Relaxed point defects in Sn2WO5 (P21/c)

Each is one defect in a periodic cell, named by the atoms that it adds and removes. Nearby atoms may have rearranged, and its site needn't be the most stable one. Unless it was free, the lattice is the bulk crystal's, which may come from another functional.

One interstitial C atom (CO80Sn32W16, charge +3, atomic moments summing to 0.9 μB), loosely relaxed in HSE06:
129
Lattice="4.3439 0 -9.6803 0 13.6506 0 11.5424 0 9.6133" pbc="T T T"
Sn 4.218 2.093 -8.638
O 6.312 10.419 -7.531
Sn 6.584 12.5 -7.378
O 5.949 8.092 -7.03
O 4.386 3.278 -6.857
Sn 4.421 5.426 -6.533
O 8.384 12.173 -6.285
O 3.817 0.839 -6.071
O 6.395 5.142 -5.846
W 6.072 9.374 -5.776
O 4.286 9.878 -5.572
O 7.922 9.373 -5.403
Sn 8.294 1.916 -5.287
W 4.059 2.306 -5.206
O 6.345 11.275 -5.075
O 2.336 2.993 -4.944
O 5.895 2.428 -4.704
O 9.957 10.727 -4.704
O 4.386 4.486 -4.453
W 8.233 11.38 -4.502
Sn 3.951 11.657 -4.383
O 7.997 3.812 -4.184
O 5.904 8.395 -4.164
W 6.273 4.448 -3.988
Sn 2 4.888 -4.001
Sn 10.162 4.737 -3.848
O 8.446 12.846 -3.616
O 3.919 1.498 -3.414
O 6.554 5.957 -3.15
Sn 7.635 8.186 -2.854
O 7.762 10.43 -2.879
Sn 4.256 8.212 -2.761
O 4.085 10.336 -2.661
O 12.128 10.271 -2.685
Sn 12.347 8.134 -2.65
Sn 5.745 1.457 -2.328
O 5.895 3.591 -2.29
O 10.214 3.576 -2.064
O 2.281 3.989 -2.059
Sn 2.434 1.051 -1.988
Sn 10.36 1.333 -1.997
O 11.659 12.707 -1.858
O 3.468 12.745 -1.844
O 5.938 8.339 -1.504
O 14.119 8.309 -1.479
O 9.691 6.031 -1.248
O 1.922 6.464 -1.057
Sn 7.95 11.522 -1.065
W 3.797 11.227 -0.953
W 11.832 11.19 -1.015
O 12.117 1.644 -0.833
O 4.138 1.68 -0.833
O 2.045 10.55 -0.756
O 10.051 10.614 -0.813
O 13.708 11.038 -0.589
O 5.617 11.059 -0.598
Sn 13.985 4.831 -0.471
Sn 6.197 4.86 -0.548
W 9.898 4.533 -0.421
W 2.006 4.354 -0.347
O 8.117 3.888 -0.214
O 12.091 9.146 -0.14
O 0.174 3.99 0.032
O 3.955 9.219 0.001
O 7.659 9.633 0.041
O 11.714 4.4 0.101
C 1.797 6.921 0.103
O 15.767 9.585 0.149
W 5.907 9.05 0.334
W 13.923 8.997 0.336
Sn 9.831 8.771 0.405
O 10.124 2.474 0.528
O 2.211 2.612 0.527
O 3.745 4.538 0.526
O 5.84 3.035 0.676
Sn 1.863 9.061 0.675
O 13.744 2.994 0.755
O 11.738 11.928 0.765
O 3.72 12.051 0.764
W 4.145 2.407 0.94
Sn 8.004 2.012 0.991
W 11.979 2.362 0.954
O 1.685 6.008 1.019
O 6.115 7.542 1.137
O 14.074 7.5 1.171
O 9.696 5.252 1.4
O 4.39 0.895 1.786
O 12.194 0.852 1.801
Sn 13.502 12.221 1.911
Sn 5.56 12.257 1.897
O 5.643 10.004 1.984
O 13.646 9.98 1.975
O 9.925 10.114 2.117
Sn 10.169 12.25 2.177
O 11.674 3.285 2.632
Sn 11.453 5.42 2.558
O 3.818 3.208 2.704
Sn 3.864 5.318 2.694
O 8.04 3.173 2.79
Sn 8.148 5.4 2.846
O 9.425 7.681 2.943
O 11.927 12.083 3.352
O 7.535 0.717 3.61
Sn 5.816 8.869 3.795
Sn 13.678 8.85 3.777
W 9.643 9.192 3.793
O 9.906 5.143 4.004
O 7.881 9.804 4.017
O 11.505 9.308 4.215
Sn 11.771 1.99 4.369
W 7.73 2.214 4.439
O 5.962 2.841 4.68
O 9.917 11.23 4.656
O 9.575 2.385 4.928
O 13.514 10.71 4.937
W 11.752 11.359 5.157
Sn 7.721 11.628 5.279
O 7.953 4.277 5.394
O 11.593 3.857 5.569
O 9.531 8.467 5.587
W 9.798 4.419 5.8
O 11.987 12.844 6.007
O 7.591 1.485 6.254
O 9.986 5.934 6.644
Sn 11.307 8.195 6.701
O 11.406 10.398 6.805
Sn 9.344 1.347 7.431
O 9.572 3.482 7.475
Sn 11.464 11.525 8.612

One interstitial C atom (CO80Sn32W16, charge +2), loosely relaxed in HSE06:
129
Lattice="4.3439 0 -9.6803 0 13.6506 0 11.5424 0 9.6133" pbc="T T T"
Sn 4.375 2.037 -8.637
O 6.286 10.12 -7.515
Sn 6.438 12.232 -7.394
O 4.52 3.211 -6.856
Sn 4.618 5.442 -6.802
O 5.759 7.711 -6.691
O 8.279 12.159 -6.33
O 3.941 0.784 -6.046
W 5.996 9.201 -5.804
O 6.406 5.195 -5.638
O 4.249 9.823 -5.589
O 7.868 9.294 -5.43
Sn 8.286 2.012 -5.262
W 4.16 2.277 -5.209
O 2.413 2.921 -4.971
O 6.314 11.245 -5.048
O 9.9 10.655 -4.832
O 6.009 2.404 -4.691
W 8.164 11.309 -4.556
Sn 3.975 11.67 -4.435
O 4.431 4.324 -4.279
O 8.047 3.837 -4.089
O 5.896 8.482 -4.011
W 6.281 4.429 -3.882
Sn 2.221 4.773 -3.813
Sn 10.183 4.773 -3.808
O 8.462 12.77 -3.654
O 3.995 1.518 -3.399
O 6.482 5.909 -2.955
Sn 7.664 8.142 -2.883
O 7.816 10.399 -2.892
O 12.094 10.345 -2.766
Sn 12.268 8.212 -2.708
O 4.131 10.423 -2.668
Sn 4.291 8.275 -2.567
Sn 5.76 1.347 -2.27
O 6 3.457 -2.189
Sn 2.401 1.391 -1.986
Sn 10.391 1.389 -1.966
O 2.37 3.639 -2.01
O 10.279 3.592 -2.029
O 11.671 12.799 -1.954
O 3.365 12.788 -1.914
O 14.007 8.347 -1.523
O 6.098 8.361 -1.361
Sn 8.15 11.752 -1.284
O 9.753 6.025 -1.186
O 1.769 6.055 -1.167
W 11.835 11.296 -1.092
W 3.623 11.312 -1.012
O 10.032 10.727 -0.922
O 4.193 1.589 -0.802
O 12.168 1.623 -0.823
O 1.94 10.673 -0.813
O 13.654 11.124 -0.665
O 5.658 11.256 -0.637
Sn 6.119 4.688 -0.49
Sn 14.019 4.811 -0.461
W 1.978 4.544 -0.364
W 9.945 4.524 -0.362
O 4.05 9.342 -0.272
O 8.183 3.862 -0.16
O 12.012 9.249 -0.21
O 0.241 3.902 -0.134
O 7.717 9.959 0.027
O 11.795 4.371 0.109
W 5.937 9.591 0.117
O 15.628 9.714 0.074
O 3.847 4.362 0.157
Sn 9.865 8.892 0.313
W 13.876 9.077 0.303
O 10.205 2.461 0.549
Sn 1.744 8.796 0.48
O 2.247 2.482 0.563
O 5.866 2.937 0.727
O 13.826 2.968 0.745
O 11.681 12.008 0.694
O 3.692 12.057 0.73
W 4.087 2.389 0.945
C 7.29 6.676 0.918
Sn 8.041 2.021 1.018
W 12.067 2.357 0.96
O 6.621 7.616 1.112
O 14.092 7.578 1.119
O 9.825 5.204 1.464
O 1.862 5.282 1.456
O 12.299 0.844 1.816
O 4.348 0.864 1.851
O 5.623 9.838 1.89
O 13.533 10.018 1.936
Sn 13.429 12.302 1.902
Sn 5.417 12.632 1.946
O 9.927 10.119 2.072
Sn 10.108 12.245 2.156
O 11.769 3.266 2.645
Sn 3.626 5.393 2.593
Sn 11.607 5.393 2.583
O 3.819 3.271 2.662
O 8.12 3.204 2.796
Sn 8.296 5.363 2.939
O 9.457 7.673 2.879
O 11.865 12.106 3.311
O 7.509 0.788 3.615
Sn 13.649 8.867 3.738
Sn 5.756 8.804 3.793
W 9.633 9.17 3.76
O 10.063 5.162 4.043
O 7.852 9.748 3.961
O 11.476 9.314 4.187
Sn 11.877 1.97 4.383
W 7.764 2.268 4.47
O 9.864 11.211 4.589
O 6.019 2.937 4.691
O 13.475 10.741 4.907
O 9.612 2.385 4.957
W 11.707 11.356 5.129
Sn 7.657 11.608 5.144
O 8.057 4.329 5.353
O 9.505 8.429 5.54
O 11.66 3.785 5.618
W 9.909 4.406 5.826
O 11.897 12.856 5.956
O 7.607 1.539 6.267
O 10.131 5.918 6.683
Sn 11.249 8.157 6.744
O 11.34 10.429 6.769
Sn 9.379 1.358 7.414
O 9.569 3.491 7.491
Sn 11.402 11.63 8.536

One interstitial C atom (CO80Sn32W16, charge +1, atomic moments summing to 0.8 μB), loosely relaxed in HSE06:
129
Lattice="4.3439 0 -9.6803 0 13.6506 0 11.5424 0 9.6133" pbc="T T T"
Sn 4.348 2.065 -8.717
O 6.336 10.098 -7.503
Sn 6.556 12.226 -7.408
O 4.436 3.134 -6.842
Sn 4.679 5.783 -6.791
O 5.812 7.688 -6.689
O 8.333 12.106 -6.282
O 3.27 13.421 -5.998
C 3.652 0.846 -5.84
W 6.078 9.208 -5.796
O 6.403 5.252 -5.603
O 4.31 9.775 -5.574
O 7.925 9.278 -5.404
Sn 8.294 2.013 -5.313
W 4.149 2.719 -5.087
O 6.348 11.186 -5.021
O 2.329 3.215 -4.895
O 9.938 10.707 -4.701
O 6.045 2.534 -4.592
W 8.201 11.352 -4.472
Sn 4.108 11.502 -4.261
O 4.436 4.451 -4.232
O 8.114 3.879 -4.069
O 5.952 8.433 -4.03
W 6.401 4.496 -3.847
Sn 10.203 4.809 -3.82
Sn 2.031 4.953 -3.686
O 8.403 12.855 -3.657
O 3.941 1.551 -3.512
O 6.656 5.975 -2.937
Sn 7.735 8.191 -2.853
O 12.122 10.298 -2.8
O 7.773 10.439 -2.838
Sn 12.345 8.17 -2.727
Sn 4.402 8.104 -2.57
O 4.135 10.211 -2.583
Sn 5.761 1.447 -2.341
O 5.956 3.589 -2.182
Sn 10.387 1.342 -2.006
Sn 2.399 1.407 -1.998
O 10.277 3.608 -2.049
O 2.278 3.652 -1.997
O 11.512 12.715 -2.013
O 3.672 12.713 -1.834
O 6.147 8.318 -1.422
O 1.697 6.047 -1.162
O 9.697 6.034 -1.24
W 11.748 11.214 -1.14
Sn 7.927 11.565 -1.028
O 4.179 1.693 -0.873
O 10.009 10.548 -0.949
W 3.866 11.226 -0.937
O 12.14 1.615 -0.82
O 2.09 10.658 -0.736
O 13.599 11.154 -0.677
O 5.723 11.118 -0.547
W 9.909 4.537 -0.409
Sn 6.102 4.838 -0.426
Sn 13.972 4.836 -0.447
W 1.949 4.553 -0.33
O 8.149 3.902 -0.179
O 12.073 9.198 -0.248
O 0.194 3.904 -0.093
O 4.132 9.194 -0.079
O 15.66 9.781 0.016
O 11.756 4.419 0.11
O 7.74 9.715 0.127
O 3.79 4.44 0.169
W 13.918 9.101 0.241
Sn 9.818 8.78 0.345
Sn 1.845 8.834 0.426
W 5.983 9.081 0.383
O 2.207 2.502 0.548
O 10.165 2.501 0.538
O 11.56 11.989 0.622
O 5.832 2.99 0.739
O 13.786 2.983 0.729
O 3.759 11.974 0.831
W 4.077 2.381 0.934
Sn 7.974 2.049 1.005
W 12.012 2.387 0.955
O 14.182 7.617 1.089
O 6.201 7.594 1.232
O 9.753 5.291 1.405
O 1.82 5.335 1.475
Sn 13.401 12.234 1.615
O 4.29 0.877 1.793
O 12.212 0.897 1.841
O 13.58 10.046 1.895
O 5.668 10.034 2.034
Sn 5.553 12.255 1.956
O 9.94 10.119 2.059
Sn 10.106 12.252 2.175
O 3.783 3.296 2.644
O 11.734 3.346 2.632
Sn 3.643 5.416 2.562
Sn 11.512 5.469 2.554
O 8.086 3.229 2.787
Sn 8.196 5.481 2.832
O 9.441 7.694 2.897
O 11.936 12.071 3.229
O 7.551 0.793 3.609
Sn 13.698 8.892 3.688
W 9.663 9.212 3.744
Sn 5.803 8.851 3.802
O 9.954 5.207 4.014
O 7.899 9.808 3.971
O 11.521 9.319 4.157
Sn 11.862 2.127 4.408
W 7.758 2.291 4.435
O 9.938 11.242 4.574
O 5.996 2.918 4.666
O 9.607 2.457 4.945
O 13.549 10.721 4.873
W 11.798 11.391 5.046
Sn 7.694 11.641 5.179
O 7.976 4.342 5.37
O 9.558 8.477 5.53
O 11.599 3.947 5.634
W 9.809 4.495 5.805
O 12.008 12.884 5.878
O 7.616 1.548 6.254
O 9.975 6.001 6.668
Sn 11.327 8.255 6.682
O 11.438 10.456 6.724
Sn 9.369 1.425 7.417
O 9.531 3.555 7.483
O 9.752 8.383 8.116
Sn 11.526 11.602 8.518

One interstitial C atom (CO80Sn32W16), loosely relaxed in HSE06:
129
Lattice="4.3439 0 -9.6803 0 13.6506 0 11.5424 0 9.6133" pbc="T T T"
Sn 4.368 2.052 -8.753
O 6.329 10.099 -7.499
Sn 6.557 12.234 -7.4
O 4.454 3.117 -6.89
Sn 4.674 5.732 -6.781
O 5.765 7.696 -6.681
O 8.339 12.1 -6.276
O 3.401 13.365 -6.056
C 3.76 0.817 -5.847
W 6.057 9.211 -5.797
O 6.402 5.247 -5.613
O 4.298 9.813 -5.578
O 7.908 9.269 -5.408
Sn 8.241 2.02 -5.28
W 4.161 2.609 -5.16
O 6.347 11.195 -5.017
O 2.301 3.189 -4.912
O 9.934 10.687 -4.702
O 6.095 2.51 -4.545
W 8.197 11.337 -4.469
O 4.438 4.414 -4.252
Sn 4.107 11.552 -4.256
O 8.102 3.909 -4.083
O 5.927 8.44 -4.028
W 6.355 4.48 -3.849
Sn 10.183 4.809 -3.834
Sn 2.12 4.926 -3.752
O 8.41 12.835 -3.646
O 3.943 1.546 -3.495
O 6.596 5.968 -2.931
Sn 7.704 8.153 -2.861
O 12.109 10.3 -2.794
O 7.776 10.419 -2.838
Sn 12.344 8.177 -2.722
Sn 4.381 8.111 -2.564
O 4.125 10.217 -2.574
Sn 5.77 1.44 -2.373
O 5.966 3.576 -2.16
O 10.263 3.611 -2.053
Sn 2.413 1.424 -2.011
Sn 10.373 1.353 -2
O 2.306 3.671 -2.005
O 11.509 12.72 -2.01
O 3.651 12.715 -1.816
O 14.087 8.39 -1.552
O 6.134 8.313 -1.42
O 9.69 6.037 -1.232
O 1.717 6.073 -1.145
W 11.749 11.226 -1.124
Sn 7.92 11.558 -1.037
O 4.183 1.693 -0.865
O 10.006 10.554 -0.938
W 3.856 11.222 -0.935
O 12.135 1.62 -0.832
O 2.079 10.654 -0.729
O 13.598 11.157 -0.69
Sn 13.986 4.837 -0.456
O 5.717 11.112 -0.546
W 9.908 4.537 -0.408
Sn 6.098 4.832 -0.423
W 1.959 4.564 -0.345
O 8.151 3.899 -0.17
O 12.066 9.211 -0.233
O 0.202 3.912 -0.123
O 4.124 9.187 -0.067
O 15.654 9.788 0.024
O 11.756 4.42 0.096
O 7.736 9.712 0.123
O 3.798 4.438 0.174
Sn 9.814 8.789 0.349
W 13.909 9.118 0.259
Sn 1.834 8.832 0.435
W 5.976 9.082 0.385
O 2.21 2.507 0.545
O 10.169 2.504 0.536
O 11.56 12.003 0.627
O 13.79 2.985 0.706
O 5.835 2.988 0.76
O 3.76 11.964 0.839
W 4.078 2.371 0.933
W 12.019 2.392 0.943
Sn 7.97 2.049 1.014
O 14.166 7.632 1.102
O 6.2 7.596 1.236
O 9.759 5.288 1.406
O 1.821 5.326 1.477
Sn 13.401 12.298 1.654
O 4.29 0.863 1.785
O 12.226 0.894 1.821
O 13.582 10.069 1.903
O 5.672 10.035 2.037
Sn 5.547 12.267 1.956
O 9.933 10.131 2.064
Sn 10.101 12.264 2.183
O 11.753 3.345 2.618
Sn 3.639 5.392 2.569
Sn 11.519 5.464 2.555
O 3.764 3.277 2.65
O 8.087 3.238 2.784
Sn 8.196 5.465 2.84
O 9.462 7.702 2.901
O 11.929 12.095 3.239
O 7.545 0.809 3.61
Sn 13.711 8.915 3.696
Sn 5.793 8.842 3.797
W 9.667 9.218 3.751
O 9.961 5.204 4.004
O 7.898 9.8 3.979
O 11.522 9.333 4.16
Sn 11.982 2.126 4.403
W 7.751 2.306 4.444
O 9.931 11.253 4.575
O 5.995 2.943 4.672
O 13.543 10.747 4.877
O 9.581 2.457 4.975
W 11.791 11.4 5.06
Sn 7.679 11.632 5.185
O 7.981 4.363 5.353
O 9.56 8.482 5.538
O 11.599 3.941 5.625
W 9.825 4.489 5.797
O 11.994 12.892 5.894
O 7.586 1.548 6.256
O 9.991 6.001 6.66
Sn 11.321 8.246 6.703
O 11.429 10.462 6.728
Sn 9.362 1.434 7.386
O 9.52 3.563 7.483
Sn 11.517 11.609 8.527

One interstitial C atom (CO80Sn32W16, charge -1, atomic moments summing to 0.9 μB), loosely relaxed in HSE06:
129
Lattice="4.3439 0 -9.6803 0 13.6506 0 11.5424 0 9.6133" pbc="T T T"
Sn 4.359 2.108 -8.608
O 6.364 10.139 -7.523
Sn 6.606 12.276 -7.422
O 4.474 3.329 -6.891
Sn 4.601 5.546 -6.776
O 5.856 7.719 -6.705
O 8.387 12.099 -6.291
O 3.39 13.264 -6.115
C 3.726 0.763 -5.901
W 6.092 9.222 -5.836
O 6.361 5.22 -5.618
O 4.332 9.842 -5.623
O 7.941 9.288 -5.416
Sn 8.143 2.02 -5.248
W 4.104 2.458 -5.207
O 2.263 3.09 -4.954
O 6.385 11.236 -5.035
O 9.969 10.688 -4.715
O 6.048 2.466 -4.599
W 8.222 11.34 -4.487
Sn 4.147 11.604 -4.303
O 4.385 4.389 -4.249
O 8.031 3.894 -4.062
O 5.941 8.472 -4.047
W 6.249 4.454 -3.842
Sn 2.137 4.845 -3.788
Sn 10.098 4.793 -3.834
O 8.435 12.83 -3.645
O 3.932 1.623 -3.378
O 6.476 5.963 -2.958
Sn 7.705 8.155 -2.89
O 7.811 10.405 -2.853
O 12.121 10.292 -2.797
Sn 12.382 8.179 -2.725
Sn 4.402 8.108 -2.606
O 4.146 10.217 -2.587
Sn 5.721 1.417 -2.325
O 5.947 3.548 -2.142
Sn 2.404 1.435 -1.964
Sn 10.333 1.357 -1.978
O 10.206 3.603 -2.048
O 2.27 3.655 -1.999
O 11.522 12.719 -2.018
O 3.707 12.716 -1.837
O 6.143 8.313 -1.438
O 9.653 6.036 -1.228
O 1.731 6.08 -1.161
W 11.776 11.237 -1.116
Sn 7.959 11.539 -1.05
W 3.892 11.217 -0.964
O 10.031 10.538 -0.945
O 12.111 1.628 -0.829
O 4.171 1.668 -0.793
O 2.111 10.669 -0.742
O 13.626 11.168 -0.723
O 5.753 11.098 -0.556
Sn 13.981 4.836 -0.46
W 9.872 4.536 -0.399
Sn 6.045 4.825 -0.416
W 1.943 4.576 -0.341
O 12.098 9.232 -0.216
O 0.183 3.937 -0.115
O 8.116 3.903 -0.149
O 4.147 9.188 -0.063
O 15.69 9.801 0.011
O 11.72 4.42 0.091
O 7.766 9.688 0.103
O 3.786 4.432 0.159
Sn 9.845 8.786 0.343
W 13.937 9.146 0.267
Sn 1.866 8.845 0.431
W 5.996 9.073 0.37
O 10.141 2.503 0.534
O 2.192 2.522 0.576
O 11.578 12.009 0.619
O 13.757 3.008 0.72
O 5.815 3.005 0.805
O 3.801 11.97 0.821
W 11.993 2.406 0.944
Sn 7.922 2.061 1.028
W 4.053 2.383 0.982
O 14.169 7.655 1.106
O 6.212 7.585 1.221
O 9.73 5.285 1.416
O 1.807 5.331 1.469
Sn 13.446 12.379 1.664
O 4.26 0.874 1.839
O 12.211 0.899 1.816
O 13.652 10.114 1.902
Sn 5.582 12.264 1.933
O 5.722 10.033 2.028
O 9.957 10.134 2.06
Sn 10.135 12.268 2.188
O 11.712 3.343 2.618
Sn 3.581 5.422 2.617
Sn 11.49 5.468 2.564
O 3.733 3.301 2.68
O 8.058 3.246 2.797
Sn 8.171 5.453 2.862
O 9.515 7.699 2.907
O 11.971 12.104 3.23
O 7.497 0.818 3.618
Sn 13.781 8.933 3.685
Sn 5.825 8.847 3.794
W 9.714 9.217 3.751
O 9.944 5.193 4.01
O 7.937 9.788 3.986
O 11.565 9.339 4.156
Sn 11.937 2.082 4.383
W 7.703 2.313 4.46
O 9.976 11.255 4.566
O 5.958 2.961 4.682
O 13.588 10.763 4.87
O 9.532 2.443 4.993
W 11.833 11.401 5.055
Sn 7.699 11.618 5.19
O 7.96 4.372 5.364
O 9.604 8.485 5.542
O 11.569 3.891 5.614
W 9.808 4.468 5.803
O 12.026 12.895 5.89
O 7.537 1.557 6.269
O 10.007 5.979 6.667
Sn 11.357 8.247 6.717
O 11.477 10.464 6.725
Sn 9.325 1.419 7.385
O 9.504 3.547 7.495
O 9.774 8.407 8.13
Sn 11.551 11.618 8.523

One interstitial C atom (CO80Sn32W16, charge -2), loosely relaxed in HSE06:
129
Lattice="4.3439 0 -9.6803 0 13.6506 0 11.5424 0 9.6133" pbc="T T T"
Sn 4.331 2.015 -8.48
O 6.375 10.178 -7.536
Sn 6.638 12.317 -7.444
O 4.477 3.344 -6.908
Sn 4.58 5.484 -6.779
O 5.855 7.766 -6.718
O 3.441 13.097 -6.182
C 3.749 0.674 -5.946
W 6.086 9.265 -5.85
O 6.35 5.205 -5.625
O 4.338 9.911 -5.648
O 7.939 9.321 -5.427
W 4.09 2.306 -5.262
Sn 8.113 2.007 -5.239
O 6.398 11.29 -5.06
O 2.269 2.991 -4.987
O 9.975 10.695 -4.724
O 6.024 2.426 -4.641
W 8.226 11.357 -4.501
Sn 4.135 11.737 -4.37
O 4.371 4.367 -4.244
O 8.005 3.866 -4.057
O 5.93 8.501 -4.063
W 6.207 4.436 -3.851
Sn 2.175 4.771 -3.817
Sn 10.06 4.775 -3.824
O 8.452 12.838 -3.644
O 11.868 1.555 -3.4
O 3.936 1.622 -3.331
O 6.439 5.955 -2.986
Sn 7.686 8.16 -2.908
O 7.811 10.413 -2.87
O 12.115 10.297 -2.798
Sn 12.386 8.202 -2.719
Sn 4.389 8.13 -2.63
O 4.135 10.227 -2.584
Sn 5.708 1.401 -2.315
O 5.946 3.533 -2.144
Sn 10.323 1.348 -1.965
Sn 2.414 1.415 -1.954
O 2.283 3.635 -1.996
O 10.19 3.595 -2.038
O 11.52 12.727 -2.029
O 3.715 12.731 -1.84
O 6.13 8.321 -1.453
O 9.645 6.029 -1.219
O 1.737 6.067 -1.172
W 11.779 11.262 -1.095
Sn 7.969 11.536 -1.064
O 10.032 10.527 -0.963
W 3.9 11.219 -0.991
O 12.102 1.618 -0.818
O 4.179 1.654 -0.767
O 2.112 10.694 -0.737
O 13.63 11.18 -0.745
O 5.762 11.096 -0.568
W 9.86 4.53 -0.386
Sn 6.005 4.815 -0.419
Sn 14.019 4.81 -0.45
W 1.919 4.563 -0.347
O 12.103 9.26 -0.195
O 0.178 3.947 -0.138
O 8.105 3.905 -0.136
O 4.147 9.193 -0.053
O 15.696 9.824 0.01
O 11.706 4.408 0.106
O 7.771 9.685 0.086
O 3.783 4.413 0.167
Sn 9.848 8.799 0.338
W 13.941 9.182 0.281
Sn 1.872 8.87 0.433
W 5.996 9.08 0.362
O 10.128 2.495 0.531
O 2.191 2.508 0.601
O 11.558 12.029 0.606
O 13.746 2.993 0.737
O 5.812 3.017 0.819
O 3.826 11.977 0.813
W 11.979 2.408 0.95
Sn 7.885 2.07 1.035
W 4.037 2.381 0.994
O 14.163 7.69 1.121
O 6.213 7.59 1.21
O 9.722 5.282 1.429
O 1.802 5.327 1.463
Sn 13.506 12.469 1.714
O 12.197 0.901 1.836
O 4.262 0.872 1.857
O 13.689 10.165 1.91
Sn 5.597 12.287 1.911
O 5.741 10.043 2.019
O 9.962 10.144 2.062
Sn 10.151 12.282 2.194
O 11.693 3.335 2.628
Sn 3.567 5.414 2.615
Sn 11.491 5.459 2.565
O 3.735 3.299 2.699
O 8.049 3.251 2.807
Sn 8.173 5.451 2.888
O 9.535 7.704 2.914
O 11.988 12.13 3.235
O 4.072 12.123 3.382
O 7.482 0.824 3.623
Sn 13.816 8.976 3.688
Sn 5.825 8.861 3.785
W 9.727 9.225 3.755
O 9.953 5.189 4.022
O 7.948 9.785 3.993
O 11.578 9.356 4.158
Sn 11.927 2.033 4.367
W 7.693 2.315 4.472
O 9.985 11.265 4.564
O 5.953 2.963 4.697
O 13.597 10.797 4.878
O 9.519 2.428 5.003
W 11.837 11.414 5.06
Sn 7.693 11.618 5.203
O 7.97 4.371 5.376
O 9.618 8.489 5.549
O 11.568 3.838 5.611
W 9.822 4.448 5.811
O 12.02 12.909 5.899
O 10.049 5.955 6.679
Sn 11.361 8.25 6.736
O 11.484 10.475 6.728
Sn 9.316 1.405 7.394
O 9.508 3.529 7.504
O 9.777 8.423 8.142
Sn 11.555 11.638 8.525

One interstitial Cl atom (ClO80Sn32W16, charge -1), loosely relaxed in r2SCAN+rVV10:
129
Lattice="4.3439 0 -9.6803 0 13.6506 0 11.5424 0 9.6133" pbc="T T T"
Sn 4.341 2.012 -8.589
O 6.255 5.114 -8.084
O 6.376 10.096 -7.609
Sn 6.56 12.226 -7.544
O 4.487 3.204 -6.816
Sn 4.623 5.477 -6.784
O 5.55 7.732 -6.779
O 3.833 0.788 -6.018
W 5.954 9.207 -5.918
O 4.229 9.907 -5.722
O 6.33 5.258 -5.511
O 7.847 9.281 -5.459
W 4.089 2.283 -5.172
Sn 8.191 1.887 -5.139
O 6.294 11.237 -5.08
O 2.334 2.951 -4.951
O 9.899 10.656 -4.805
O 5.951 2.378 -4.643
W 8.146 11.313 -4.569
Sn 4.033 11.726 -4.495
O 4.361 4.306 -4.194
O 5.868 8.442 -4.142
O 7.974 3.785 -4.023
W 6.209 4.418 -3.763
Sn 10.076 4.785 -3.832
Sn 2.163 4.768 -3.717
O 8.397 12.808 -3.707
O 3.935 1.539 -3.364
Sn 7.684 8.167 -3.039
O 6.454 5.908 -2.859
O 7.797 10.402 -2.894
O 4.188 10.408 -2.809
O 12.115 10.373 -2.8
Sn 12.297 8.239 -2.669
Sn 4.328 8.286 -2.597
Sn 5.719 1.323 -2.25
O 5.912 3.463 -2.08
Sn 10.347 1.335 -1.975
O 2.303 3.564 -1.957
O 10.222 3.577 -2.041
O 3.665 12.82 -1.978
O 11.601 12.83 -1.995
Sn 2.38 1.318 -1.904
O 6.176 8.41 -1.55
O 14.08 8.407 -1.535
O 9.627 6.016 -1.243
Sn 7.953 11.73 -1.209
O 1.808 5.99 -1.054
W 3.904 11.307 -1.083
W 11.818 11.32 -1.109
O 10.044 10.726 -0.913
O 2.116 10.761 -0.856
O 4.191 1.531 -0.773
O 12.122 1.625 -0.81
O 13.659 11.225 -0.673
O 5.773 11.252 -0.679
W 9.866 4.522 -0.396
Sn 14.016 4.818 -0.432
O 4.189 9.325 -0.371
W 1.99 4.464 -0.252
Sn 6.02 4.771 -0.339
O 12.064 9.291 -0.268
O 0.202 3.871 -0.054
O 8.108 3.866 -0.146
O 7.801 9.964 0.04
O 11.726 4.413 0.115
O 15.656 9.842 0.08
O 3.832 4.249 0.235
W 6.126 9.183 0.241
Sn 1.966 8.812 0.283
Sn 9.808 8.892 0.297
W 13.929 9.169 0.28
O 2.202 2.331 0.542
O 10.141 2.477 0.557
O 3.795 12.033 0.71
O 11.672 12.076 0.68
O 13.769 2.999 0.769
O 5.828 2.919 0.884
W 4.076 2.232 1.026
W 11.998 2.388 0.971
O 6.76 7.766 1.012
Sn 7.939 2.023 1.05
O 14.145 7.67 1.128
O 9.726 5.283 1.423
Cl 3.928 7.442 1.681
O 4.435 0.709 1.843
O 12.231 0.882 1.858
O 5.598 10.008 1.891
O 13.512 10.1 1.931
Sn 5.559 12.29 1.893
Sn 13.441 12.34 1.865
O 9.96 10.131 2.06
Sn 10.107 12.265 2.138
Sn 11.503 5.453 2.564
O 3.574 2.971 2.73
O 11.687 3.318 2.664
O 8.067 3.256 2.799
Sn 8.17 5.532 2.848
Sn 3.696 5.138 2.875
O 9.455 7.677 2.882
O 3.974 12.074 3.306
O 11.873 12.133 3.299
O 7.485 0.815 3.595
Sn 5.645 8.786 3.669
Sn 13.69 8.915 3.702
W 9.635 9.197 3.759
O 7.873 9.791 3.934
O 9.946 5.216 4.031
O 11.497 9.334 4.198
Sn 11.81 2.014 4.398
W 7.695 2.315 4.445
O 9.879 11.238 4.604
O 5.925 2.935 4.668
O 13.502 10.772 4.886
O 9.553 2.429 4.968
W 11.728 11.38 5.119
Sn 7.6 11.62 5.119
O 7.957 4.354 5.4
O 9.52 8.454 5.545
O 11.59 3.839 5.615
W 9.817 4.462 5.809
O 11.922 12.883 5.964
O 7.551 1.566 6.265
O 10.05 5.966 6.695
Sn 11.303 8.198 6.719
O 11.401 10.436 6.783
Sn 9.335 1.394 7.401
O 9.526 3.529 7.513
Sn 11.557 11.645 8.555
